Relaxed structures from a DFT study of Cl substituting for Al at the metastable form of the coincidence interface of Al3Sc(111) with N-terminated wurtzite AlN(000-1)

They can include metastable forms and reference structures, such as a clean host or a free molecule. Learned potentials proposed many of the starting structures, and made any amorphous part.

A slab (Al132ClN52Sc27, net moment 5.5 μB), relaxed in r2SCAN with the first 42 atoms held:
212
Lattice="11.5584 0 0 -5.7792 10.0099 0 0 0 37.69" pbc="T T F"
N 8.051 0.807 13.53
N -0.331 1.564 13.531
Al 9.42 2.101 13.467
N 8.975 3.933 13.534
N 4.977 0.054 13.588
N 2.796 2.352 13.649
N 5.889 3.166 13.575
N 0.543 4.616 13.584
N 3.635 5.432 13.571
N -1.694 6.969 13.589
N 1.389 7.705 13.645
N 4.478 8.525 13.577
N -3.926 9.286 13.589
N 6.724 6.248 13.651
Al 3.196 0.533 14.184
Al 6.301 1.373 14.181
Al 0.986 2.839 14.209
Al 4.128 3.683 14.192
Al 7.207 4.435 14.203
Al -1.216 5.163 14.187
Al 1.875 5.885 14.189
Al 4.902 6.737 14.185
Al -3.457 7.501 14.184
Al -0.384 8.271 14.18
Al 2.717 9.033 14.196
Al 5.828 9.775 14.185
Al -2.169 7.077 16.733
Al -3.611 9.604 16.727
Al -0.705 9.588 16.729
Al 6.504 2.029 16.802
Al 0.692 2.117 16.83
Sc 3.564 2.085 16.826
Al 5.026 4.549 16.766
Al 7.94 4.536 16.832
Al -0.761 4.61 16.803
Al 2.16 4.64 16.764
Sc 6.538 7.043 16.824
Sc 0.753 7.132 16.829
Al 3.672 7.075 16.76
Al 2.222 9.6 16.828
Al 5.111 9.616 16.797
Sc 9.395 2.08 16.916
Cl 0.972 2.859 4.587
N 0.972 2.86 6.391
N 3.2 0.557 6.534
N 4.092 3.646 6.531
N 1.866 5.942 6.534
N 4.97 6.723 6.524
N -3.47 7.487 6.54
N -0.364 8.255 6.527
N 6.305 1.326 6.579
N 7.195 4.405 6.56
N -1.255 5.179 6.565
N 2.75 9.034 6.559
N 5.861 9.795 6.559
Al 5.03 0.021 6.841
N 9.42 2.103 6.795
Al 5.821 3.084 6.841
Al 3.702 5.421 6.829
Al -1.641 6.961 6.84
Al 4.58 8.498 6.836
Al 8.042 0.848 6.872
Al -0.377 1.517 6.868
Al 2.816 2.395 6.852
Al 9.016 3.923 6.872
Al 0.469 4.688 6.858
Al 6.693 6.222 6.859
Al 1.362 7.759 6.86
Al -3.97 9.3 6.861
N 4.934 0.055 8.815
Al 9.421 2.099 8.831
N 2.733 2.33 8.775
N 5.878 3.166 8.815
N 0.57 4.64 8.783
N 3.611 5.444 8.809
N 6.768 6.221 8.798
N -1.718 6.991 8.815
N 1.421 7.721 8.799
N 4.493 8.52 8.811
N -3.887 9.268 8.803
N 8.077 0.768 8.887
N -0.307 1.613 8.858
N 8.94 3.921 8.887
Al 6.285 1.343 9.18
Al 4.079 3.644 9.187
Al -1.239 5.192 9.176
Al 4.957 6.725 9.198
Al -0.378 8.267 9.202
Al 5.863 9.787 9.175
Al 3.188 0.554 9.289
Al 1.004 2.872 9.313
Al 7.179 4.435 9.294
Al 1.866 5.94 9.287
Al -3.463 7.486 9.292
Al 2.742 8.995 9.293
N -1.215 5.197 11.148
N 5.867 9.765 11.146
N 3.184 0.563 11.213
N 6.273 1.347 11.151
N 1.018 2.871 11.211
N 4.08 3.637 11.164
N 7.173 4.454 11.208
N 1.853 5.942 11.206
N 4.969 6.72 11.171
N -3.477 7.487 11.217
N -0.359 8.263 11.178
N 2.723 8.988 11.207
N 9.422 2.1 11.45
Al 8.034 0.787 11.544
Al 8.972 3.956 11.547
Al 4.975 0.051 11.637
Al -0.309 1.556 11.558
Al 5.86 3.141 11.636
Al 3.642 5.431 11.632
Al -1.684 6.974 11.638
Al 4.515 8.51 11.638
Al 2.785 2.361 11.686
Al 0.531 4.655 11.666
Al 6.727 6.234 11.68
Al 1.393 7.722 11.677
Al -3.929 9.284 11.657
Sc 0.758 0.44 19.226
Al 3.628 0.398 19.17
Sc 6.517 0.377 19.221
Al 9.422 0.396 19.203
Al -0.711 2.943 19.206
Al 2.16 2.944 19.175
Al 5.07 2.905 19.155
Al 7.928 2.907 19.205
Sc -2.196 5.43 19.224
Al 0.717 5.418 19.153
Sc 3.62 5.42 19.227
Al 6.493 5.392 19.173
Al -3.595 7.937 19.171
Al -0.731 7.922 19.171
Al 2.206 7.92 19.171
Al 5.074 7.932 19.152
Sc 3.633 8.749 21.545
Al -0.703 1.25 21.565
Al 5.063 1.243 21.558
Al 7.952 1.24 21.564
Al 2.18 1.254 21.566
Sc 6.503 3.745 21.552
Al -2.164 3.759 21.568
Sc 0.731 3.761 21.555
Al 3.617 3.755 21.566
Al 5.065 6.247 21.564
Al -3.608 6.254 21.562
Al -0.72 6.256 21.556
Al 2.181 6.252 21.56
Al -5.038 8.76 21.562
Sc -2.158 8.755 21.551
Al 0.733 8.752 21.558
Al 0.736 2.083 23.933
Sc 3.621 2.082 23.948
Al 6.508 2.08 23.913
Sc 9.404 2.085 23.928
Al -0.708 4.582 23.939
Al 2.177 4.587 23.923
Al 5.072 4.58 23.924
Al 7.96 4.582 23.923
Al -2.157 7.086 23.928
Sc 0.723 7.083 23.929
Al 3.627 7.075 23.905
Sc 6.522 7.085 23.939
Al -3.593 9.589 23.937
Al -0.719 9.585 23.919
Al 2.172 9.588 23.906
Al 5.08 9.592 23.914
Sc 6.503 0.415 26.236
Sc 0.728 0.417 26.291
Al 3.624 0.411 26.34
Al 9.396 0.437 26.269
Al -0.709 2.921 26.318
Al 2.167 2.932 26.315
Al 5.068 2.91 26.309
Al 7.96 2.914 26.292
Sc -2.15 5.412 26.282
Al 0.733 5.42 26.328
Sc 3.645 5.421 26.272
Al 6.532 5.41 26.316
Al -3.58 7.925 26.326
Al -0.73 7.918 26.325
Al 2.149 7.906 26.25
Al 5.077 7.925 26.26
Sc 3.592 8.734 28.514
Al 7.976 1.225 28.57
Al 9.388 3.737 28.648
Al 2.266 6.204 28.606
Al 0.724 8.692 28.608
Al 10.837 1.227 28.711
Al 2.199 1.275 28.653
Sc 6.5 3.705 28.676
Al 3.643 3.782 28.678
Al -3.57 6.236 28.708
Al -0.723 6.252 28.714
Al 5.102 6.263 28.673
Al 6.492 8.768 28.667
Al 5.139 1.173 28.751
Sc 0.747 3.754 28.78
Sc -2.193 8.766 28.802
Al 9.241 2.201 30.818
Al 0.935 6.984 30.785
Sc 3.616 2.149 30.974
Al 8.105 4.7 31.044
Al 3.684 7.132 30.963
Sc 6.644 7.184 31.034
Al 4.866 9.659 31.01
Sc 1.907 9.753 31.014
Al -4.007 9.939 30.955
Al 2.36 4.684 31.06
Al 5.044 4.759 31.053

A slab (Al132ClN52Sc27, net moment 6.4 μB), relaxed in r2SCAN with the first 42 atoms held:
212
Lattice="11.5584 0 0 -5.7792 10.0099 0 0 0 37.69" pbc="T T F"
N 8.051 0.807 13.53
N -0.331 1.564 13.531
Al 9.42 2.101 13.467
N 8.975 3.933 13.534
N 4.977 0.054 13.588
N 2.796 2.352 13.649
N 5.889 3.166 13.575
N 0.543 4.616 13.584
N 3.635 5.432 13.571
N -1.694 6.969 13.589
N 1.389 7.705 13.645
N 4.478 8.525 13.577
N -3.926 9.286 13.589
N 6.724 6.248 13.651
Al 3.196 0.533 14.184
Al 6.301 1.373 14.181
Al 0.986 2.839 14.209
Al 4.128 3.683 14.192
Al 7.207 4.435 14.203
Al -1.216 5.163 14.187
Al 1.875 5.885 14.189
Al 4.902 6.737 14.185
Al -3.457 7.501 14.184
Al -0.384 8.271 14.18
Al 2.717 9.033 14.196
Al 5.828 9.775 14.185
Al -2.169 7.077 16.733
Al -3.611 9.604 16.727
Al -0.705 9.588 16.729
Al 6.504 2.029 16.802
Al 0.692 2.117 16.83
Sc 3.564 2.085 16.826
Al 5.026 4.549 16.766
Al 7.94 4.536 16.832
Al -0.761 4.61 16.803
Al 2.16 4.64 16.764
Sc 6.538 7.043 16.824
Sc 0.753 7.132 16.829
Al 3.672 7.075 16.76
Al 2.222 9.6 16.828
Al 5.111 9.616 16.797
Sc 9.395 2.08 16.916
N 3.197 0.56 6.543
N 4.081 3.641 6.535
N 1.849 5.937 6.541
N 4.965 6.726 6.502
N -3.476 7.491 6.543
N -0.371 8.258 6.521
N 6.308 1.321 6.554
N 0.954 2.856 6.591
N 7.194 4.409 6.555
N -1.257 5.18 6.567
N 2.743 9.027 6.561
N 5.852 9.805 6.616
Al 5.027 0.025 6.837
N 9.418 2.099 6.815
Al -1.644 6.962 6.844
Al 4.573 8.498 6.846
Al 8.044 0.843 6.874
Al -0.34 1.572 6.86
Al 2.69 2.372 6.864
Al 5.874 3.063 6.858
Al 9.017 3.919 6.876
Al 0.475 4.614 6.851
Al 3.677 5.483 6.854
Al 6.685 6.227 6.852
Al 1.35 7.754 6.86
Al -3.972 9.305 6.879
N 4.938 0.047 8.811
Al 9.409 2.093 8.834
N 2.799 2.338 8.799
N 5.852 3.176 8.798
N 0.547 4.694 8.817
N 3.613 5.412 8.8
N 6.763 6.225 8.794
N -1.725 6.995 8.815
N 1.422 7.725 8.798
N 4.48 8.504 8.817
N -3.885 9.273 8.816
N 8.06 0.766 8.889
N 8.933 3.927 8.889
N -0.351 1.591 8.967
Al 6.275 1.336 9.184
Al 0.999 2.884 9.187
Al -1.245 5.202 9.196
Al 4.957 6.719 9.204
Al -0.378 8.264 9.207
Al 5.85 9.776 9.173
Al 3.201 0.551 9.297
Al 4.082 3.639 9.289
Al 7.175 4.444 9.291
Al 1.856 5.946 9.292
Al -3.467 7.489 9.296
Al 2.735 8.998 9.297
N 6.266 1.353 11.15
N 3.184 0.56 11.219
N 1.027 2.88 11.163
N 4.085 3.642 11.204
N 7.165 4.452 11.203
N -1.225 5.2 11.16
N 1.861 5.949 11.211
N 4.964 6.714 11.17
N -3.479 7.484 11.219
N -0.361 8.263 11.181
N 2.719 8.991 11.21
N 5.865 9.748 11.152
Al 8.03 0.789 11.545
Al -0.317 1.567 11.46
N 9.405 2.106 11.456
Al 4.971 0.05 11.641
Al 8.966 3.957 11.552
Al 0.534 4.646 11.644
Al -1.687 6.975 11.644
Al 4.513 8.511 11.64
Al 2.766 2.359 11.68
Al 5.865 3.14 11.658
Al 3.638 5.439 11.653
Al 6.725 6.234 11.682
Al 1.392 7.724 11.68
Al -3.934 9.283 11.658
Sc 0.757 0.44 19.224
Al 3.627 0.399 19.171
Sc 6.516 0.376 19.221
Al 9.42 0.395 19.202
Al -0.71 2.945 19.204
Al 2.158 2.945 19.173
Al 5.071 2.906 19.154
Al 7.925 2.908 19.203
Sc -2.196 5.431 19.225
Al 0.717 5.42 19.156
Sc 3.62 5.421 19.227
Al 6.493 5.393 19.174
Al -3.595 7.937 19.172
Al -0.731 7.922 19.173
Al 2.206 7.92 19.174
Al 5.072 7.934 19.152
Sc 6.501 3.745 21.549
Al -0.702 1.248 21.564
Al 5.064 1.24 21.558
Al 7.949 1.238 21.563
Al 2.178 1.251 21.563
Al -2.164 3.76 21.563
Sc 0.732 3.762 21.553
Al 3.618 3.756 21.563
Al 5.062 6.248 21.569
Al -3.609 6.256 21.564
Al -0.718 6.258 21.565
Al 2.181 6.254 21.566
Al 0.733 8.748 21.564
Al -5.041 8.756 21.56
Sc -2.157 8.756 21.556
Sc 3.628 8.75 21.551
Al 0.733 2.084 23.923
Sc 3.616 2.079 23.935
Al 6.508 2.075 23.912
Sc 9.409 2.083 23.916
Al -0.707 4.591 23.934
Al 2.178 4.591 23.929
Al 5.062 4.587 23.918
Al 7.96 4.592 23.908
Al -2.154 7.098 23.938
Sc 0.737 7.089 23.948
Al 3.62 7.085 23.928
Sc 6.51 7.09 23.945
Al -3.596 9.584 23.927
Al -0.715 9.584 23.93
Al 2.174 9.584 23.927
Al 5.073 9.589 23.911
Al 7.965 2.922 26.244
Sc 0.739 0.404 26.273
Al 3.621 0.392 26.314
Sc 6.508 0.411 26.261
Al 9.409 0.409 26.267
Al -0.727 2.908 26.299
Al 2.167 2.922 26.305
Al 5.05 2.904 26.268
Sc -2.154 5.425 26.273
Al 0.725 5.434 26.333
Sc 3.618 5.424 26.294
Al 6.518 5.417 26.291
Al -3.585 7.92 26.324
Al 5.052 7.922 26.309
Al -0.71 7.92 26.362
Al 2.143 7.913 26.351
Al 8.096 1.35 28.481
Al -0.661 1.217 28.645
Al 5.041 1.243 28.641
Sc 6.469 3.695 28.564
Al 2.147 1.231 28.691
Sc 0.705 3.75 28.665
Al -2.182 3.795 28.656
Al 3.608 3.753 28.669
Al -3.543 6.199 28.719
Al 5.073 6.235 28.676
Al -5.05 8.764 28.696
Sc 3.594 8.775 28.657
Al -0.692 6.289 28.76
Al 0.724 8.721 28.827
Sc -2.19 8.767 28.786
Al 2.125 6.27 28.867
Sc 6.845 0.985 30.89
Al 9.588 2.171 30.872
Al 0.759 2.033 31.045
Sc 3.701 1.969 31.038
Al 7.898 4.342 31.024
Al 2.358 4.538 31.007
Al 5.065 4.623 31
Al 3.745 6.99 30.989
Sc 6.657 7.042 31.035
Al 5.082 9.599 31.01
Al -3.821 9.681 31.118
Cl 5.33 1.195 32.804

A slab (Al133N52Sc27, net moment 6.4 μB), relaxed in r2SCAN with the first 42 atoms held:
212
Lattice="11.5584 0 0 -5.7792 10.0099 0 0 0 37.69" pbc="T T F"
N 8.051 0.807 13.53
N -0.331 1.564 13.531
Al 9.42 2.101 13.467
N 8.975 3.933 13.534
N 4.977 0.054 13.588
N 2.796 2.352 13.649
N 5.889 3.166 13.575
N 0.543 4.616 13.584
N 3.635 5.432 13.571
N -1.694 6.969 13.589
N 1.389 7.705 13.645
N 4.478 8.525 13.577
N -3.926 9.286 13.589
N 6.724 6.248 13.651
Al 3.196 0.533 14.184
Al 6.301 1.373 14.181
Al 0.986 2.839 14.209
Al 4.128 3.683 14.192
Al 7.207 4.435 14.203
Al -1.216 5.163 14.187
Al 1.875 5.885 14.189
Al 4.902 6.737 14.185
Al -3.457 7.501 14.184
Al -0.384 8.271 14.18
Al 2.717 9.033 14.196
Al 5.828 9.775 14.185
Al -2.169 7.077 16.733
Al -3.611 9.604 16.727
Al -0.705 9.588 16.729
Al 6.504 2.029 16.802
Al 0.692 2.117 16.83
Sc 3.564 2.085 16.826
Al 5.026 4.549 16.766
Al 7.94 4.536 16.832
Al -0.761 4.61 16.803
Al 2.16 4.64 16.764
Sc 6.538 7.043 16.824
Sc 0.753 7.132 16.829
Al 3.672 7.075 16.76
Al 2.222 9.6 16.828
Al 5.111 9.616 16.797
Sc 9.395 2.08 16.916
N 3.197 0.56 6.543
N 4.081 3.641 6.535
N 1.849 5.937 6.541
N 4.965 6.726 6.502
N -3.476 7.491 6.543
N -0.371 8.258 6.521
N 6.308 1.322 6.554
N 0.954 2.856 6.589
N 7.194 4.409 6.555
N -1.257 5.18 6.567
N 2.743 9.027 6.56
N 5.852 9.805 6.614
Al 5.027 0.026 6.836
N 9.418 2.099 6.814
Al 0.475 4.614 6.85
Al -1.644 6.962 6.843
Al 4.573 8.498 6.845
Al 8.044 0.843 6.874
Al -0.339 1.572 6.86
Al 2.69 2.372 6.864
Al 5.874 3.063 6.858
Al 9.017 3.919 6.876
Al 3.677 5.483 6.854
Al 6.685 6.227 6.852
Al 1.35 7.754 6.86
Al -3.972 9.305 6.878
N 4.938 0.047 8.811
Al 9.41 2.093 8.834
N 2.799 2.338 8.799
N 5.852 3.176 8.798
N 0.547 4.693 8.816
N 3.614 5.412 8.8
N 6.763 6.225 8.794
N -1.725 6.995 8.815
N 1.422 7.725 8.798
N 4.48 8.504 8.817
N -3.886 9.273 8.816
N 8.061 0.767 8.889
N 8.933 3.926 8.889
N -0.35 1.591 8.965
Al 6.276 1.336 9.184
Al 0.999 2.884 9.188
Al -1.245 5.202 9.195
Al 4.957 6.719 9.204
Al -0.377 8.264 9.206
Al 5.85 9.777 9.174
Al 3.201 0.551 9.296
Al 4.082 3.639 9.288
Al 7.175 4.444 9.291
Al 1.856 5.946 9.292
Al -3.467 7.489 9.296
Al 2.736 8.998 9.296
N 6.266 1.353 11.15
N 3.184 0.56 11.218
N 1.027 2.88 11.164
N 4.085 3.642 11.204
N 7.165 4.452 11.203
N -1.225 5.2 11.16
N 1.861 5.949 11.211
N 4.964 6.714 11.17
N -3.479 7.484 11.219
N -0.361 8.263 11.181
N 2.719 8.991 11.21
N 5.865 9.748 11.152
Al 8.03 0.789 11.545
Al -0.316 1.567 11.463
N 9.406 2.106 11.457
Al 4.972 0.05 11.641
Al 8.966 3.957 11.552
Al 0.534 4.646 11.644
Al -1.687 6.975 11.643
Al 4.513 8.511 11.64
Al 2.766 2.359 11.68
Al 5.865 3.14 11.658
Al 3.639 5.439 11.653
Al 6.725 6.234 11.682
Al 1.392 7.724 11.68
Al -3.934 9.283 11.657
Sc 0.758 0.44 19.226
Al 3.628 0.397 19.17
Sc 6.517 0.377 19.221
Al 9.421 0.394 19.202
Al -0.711 2.943 19.206
Al 2.158 2.945 19.173
Al 5.071 2.905 19.154
Al 7.926 2.906 19.204
Sc -2.196 5.43 19.226
Al 0.718 5.419 19.155
Sc 3.62 5.419 19.227
Al 6.494 5.391 19.172
Al -3.595 7.936 19.17
Al -0.731 7.922 19.173
Al 2.206 7.919 19.174
Al 5.073 7.933 19.152
Sc 6.502 3.745 21.546
Sc 3.631 8.748 21.549
Al -0.703 1.248 21.569
Al 5.066 1.24 21.558
Al 7.951 1.238 21.567
Al 2.179 1.252 21.565
Al -2.164 3.76 21.57
Sc 0.733 3.761 21.553
Al 3.618 3.757 21.566
Al 5.063 6.247 21.566
Al -3.607 6.252 21.563
Al -0.718 6.257 21.561
Al 2.182 6.253 21.56
Al -5.04 8.76 21.562
Sc -2.159 8.754 21.552
Al 0.734 8.752 21.562
Al 0.734 2.082 23.927
Sc 3.619 2.08 23.934
Al 6.513 2.076 23.911
Sc 9.405 2.081 23.932
Al -0.707 4.589 23.935
Al 2.18 4.593 23.928
Al 5.063 4.587 23.921
Al 7.96 4.585 23.918
Al -2.153 7.09 23.931
Sc 0.737 7.088 23.931
Al 3.625 7.08 23.922
Sc 6.515 7.09 23.934
Al -3.592 9.586 23.936
Al -0.716 9.584 23.923
Al 2.177 9.584 23.924
Al 5.072 9.59 23.925
Sc 0.736 0.413 26.298
Al 3.628 0.4 26.312
Sc 6.51 0.417 26.258
Al 9.399 0.425 26.298
Al -0.716 2.919 26.302
Al 2.178 2.924 26.298
Al 5.063 2.91 26.268
Al 7.974 2.908 26.279
Sc -2.155 5.413 26.284
Al 0.728 5.447 26.319
Sc 3.625 5.427 26.313
Al 6.52 5.434 26.277
Al -3.584 7.924 26.323
Al -0.72 7.92 26.33
Al 2.149 7.913 26.307
Al 5.065 7.922 26.288
Sc 6.493 3.765 28.519
Sc 0.74 3.769 28.628
Sc 3.628 8.733 28.592
Al 2.165 1.25 28.695
Al 5.143 1.208 28.702
Al 7.966 1.248 28.7
Al -0.708 1.258 28.702
Al 9.377 3.742 28.69
Al 3.649 3.751 28.681
Al -3.533 6.23 28.736
Al 5.062 6.235 28.725
Al -0.691 6.282 28.747
Al 0.722 8.708 28.676
Al -5.044 8.788 28.717
Sc -2.185 8.783 28.779
Al 2.13 6.278 28.872
Sc 3.703 1.977 31.02
Al 0.745 2.096 31.002
Al 9.379 2.126 30.999
Al 6.619 2.156 30.999
Al 2.359 4.535 31.003
Al 7.952 4.548 31.008
Sc 6.622 7.099 31.045
Al 5.113 4.584 31.088
Al 3.682 6.998 31.078
Al -3.859 9.738 31.141
Al 5.013 9.68 31.055
Sc 2.064 9.539 31.151

A slab (Al132ClN52Sc27, net moment 7.3 μB), relaxed in r2SCAN with the first 42 atoms held:
212
Lattice="11.5584 0 0 -5.7792 10.0099 0 0 0 37.69" pbc="T T F"
N 8.051 0.807 13.53
N -0.331 1.564 13.531
Al 9.42 2.101 13.467
N 8.975 3.933 13.534
N 4.977 0.054 13.588
N 2.796 2.352 13.649
N 5.889 3.166 13.575
N 0.543 4.616 13.584
N 3.635 5.432 13.571
N -1.694 6.969 13.589
N 1.389 7.705 13.645
N 4.478 8.525 13.577
N -3.926 9.286 13.589
N 6.724 6.248 13.651
Al 3.196 0.533 14.184
Al 6.301 1.373 14.181
Al 0.986 2.839 14.209
Al 4.128 3.683 14.192
Al 7.207 4.435 14.203
Al -1.216 5.163 14.187
Al 1.875 5.885 14.189
Al 4.902 6.737 14.185
Al -3.457 7.501 14.184
Al -0.384 8.271 14.18
Al 2.717 9.033 14.196
Al 5.828 9.775 14.185
Al -2.169 7.077 16.733
Al -3.611 9.604 16.727
Al -0.705 9.588 16.729
Al 6.504 2.029 16.802
Al 0.692 2.117 16.83
Sc 3.564 2.085 16.826
Al 5.026 4.549 16.766
Al 7.94 4.536 16.832
Al -0.761 4.61 16.803
Al 2.16 4.64 16.764
Sc 6.538 7.043 16.824
Sc 0.753 7.132 16.829
Al 3.672 7.075 16.76
Al 2.222 9.6 16.828
Al 5.111 9.616 16.797
Sc 9.395 2.08 16.916
Cl -0.98 9.922 3.975
Al 4.984 0.071 6.144
N 3.188 0.566 6.52
N 4.071 3.641 6.537
N -1.264 5.183 6.547
N 1.84 5.94 6.541
N 4.954 6.727 6.502
N -3.49 7.496 6.543
N -0.379 8.268 6.525
N 6.299 1.322 6.557
N 7.187 4.411 6.559
N 2.741 9.032 6.559
N 0.943 2.854 6.708
N 5.844 9.812 6.738
N 9.414 2.102 6.84
Al 8.05 0.833 6.895
Al -0.356 1.577 6.887
Al 2.694 2.362 6.878
Al 5.861 3.082 6.873
Al 9.012 3.926 6.878
Al 0.462 4.627 6.861
Al 3.669 5.481 6.856
Al 6.674 6.228 6.851
Al -1.69 6.933 6.865
Al 1.393 7.752 6.883
Al 4.557 8.494 6.86
Al -3.959 9.314 6.892
N 2.815 2.336 8.807
N 5.854 3.166 8.8
N 0.538 4.721 8.822
N 3.608 5.409 8.803
N 6.758 6.229 8.794
N -1.715 7.009 8.806
N 1.393 7.731 8.798
N 4.45 8.486 8.827
N -3.875 9.265 8.822
N 4.956 0.027 8.921
N 8.044 0.772 8.884
Al 9.385 2.108 8.865
N 8.927 3.943 8.888
N -0.382 1.6 9.076
Al 1.005 2.9 9.123
Al 5.844 9.759 9.108
Al 6.261 1.324 9.195
Al -1.248 5.21 9.209
Al 4.949 6.713 9.215
Al 3.209 0.545 9.282
Al 4.081 3.636 9.296
Al 7.17 4.447 9.293
Al 1.852 5.949 9.299
Al -3.469 7.493 9.303
Al -0.383 8.268 9.268
Al 2.718 9.003 9.301
N 1.032 2.896 11.139
N 5.86 9.732 11.128
N 3.173 0.562 11.22
N 6.265 1.358 11.164
N 4.085 3.643 11.208
N 7.158 4.456 11.204
N -1.231 5.202 11.163
N 1.861 5.955 11.213
N 4.96 6.712 11.175
N -3.479 7.482 11.221
N -0.363 8.251 11.213
N 2.708 8.994 11.21
Al -0.337 1.573 11.27
N 9.385 2.111 11.442
Al 4.961 0.054 11.63
Al 8.021 0.791 11.561
Al 8.957 3.961 11.559
Al 0.534 4.641 11.64
Al 4.512 8.516 11.633
Al -3.947 9.288 11.649
Al 2.753 2.36 11.67
Al 5.862 3.143 11.662
Al 3.637 5.437 11.656
Al 6.721 6.236 11.684
Al -1.695 6.97 11.661
Al 1.393 7.722 11.696
Sc 0.756 0.441 19.226
Al 3.626 0.398 19.171
Sc 6.516 0.377 19.221
Al 9.421 0.396 19.204
Al -0.713 2.943 19.207
Al 2.158 2.944 19.176
Al 5.069 2.905 19.156
Al 7.925 2.908 19.206
Sc -2.197 5.43 19.225
Al 0.716 5.417 19.153
Sc 3.619 5.42 19.229
Al 6.492 5.392 19.173
Al -3.596 7.938 19.171
Al -0.732 7.922 19.171
Al 2.206 7.92 19.172
Al 5.072 7.934 19.151
Sc 3.631 8.749 21.547
Al 5.061 1.244 21.558
Al 7.95 1.24 21.565
Al -0.705 1.25 21.566
Al 2.179 1.254 21.567
Sc 6.501 3.746 21.553
Al -2.165 3.759 21.569
Sc 0.729 3.761 21.558
Al 3.615 3.755 21.567
Al 5.064 6.247 21.565
Al -3.609 6.254 21.563
Al -0.721 6.257 21.557
Al 2.18 6.252 21.561
Al -5.04 8.76 21.562
Sc -2.16 8.755 21.552
Al 0.731 8.752 21.559
Al 0.734 2.083 23.935
Sc 3.62 2.082 23.948
Al 6.506 2.081 23.914
Sc 9.403 2.085 23.928
Al -0.71 4.582 23.94
Al 2.175 4.587 23.924
Al 5.071 4.58 23.925
Al 7.958 4.583 23.924
Al -2.159 7.086 23.929
Sc 0.721 7.083 23.93
Al 3.626 7.075 23.905
Sc 6.52 7.085 23.939
Al -3.594 9.589 23.938
Al -0.72 9.586 23.92
Al 2.17 9.588 23.907
Al 5.078 9.592 23.915
Sc 6.502 0.416 26.237
Sc 0.727 0.418 26.292
Al 3.623 0.411 26.341
Al 9.395 0.437 26.27
Al -0.71 2.922 26.319
Al 2.166 2.933 26.316
Al 5.067 2.91 26.31
Al 7.959 2.914 26.293
Sc -2.152 5.412 26.283
Al 0.732 5.42 26.329
Sc 3.644 5.422 26.273
Al 6.53 5.41 26.316
Al -3.581 7.925 26.327
Al -0.732 7.919 26.325
Al 2.148 7.906 26.251
Al 5.075 7.925 26.261
Sc 3.59 8.734 28.516
Al 7.975 1.226 28.571
Al 9.387 3.737 28.649
Al 2.265 6.203 28.607
Al 0.722 8.692 28.608
Al 10.836 1.227 28.712
Al 2.198 1.276 28.654
Sc 6.499 3.705 28.677
Al 3.642 3.782 28.68
Al -3.571 6.236 28.709
Al -0.725 6.252 28.714
Al 5.1 6.263 28.674
Al 6.49 8.768 28.668
Al 5.139 1.173 28.752
Sc 0.745 3.754 28.781
Sc -2.195 8.766 28.803
Al 9.24 2.202 30.819
Al 0.934 6.985 30.785
Sc 3.615 2.149 30.974
Al 8.101 4.698 31.046
Al 3.683 7.131 30.964
Sc 6.643 7.183 31.035
Al 4.864 9.658 31.012
Sc 1.905 9.754 31.014
Al -4.008 9.939 30.955
Al 2.359 4.684 31.061
Al 5.043 4.759 31.055
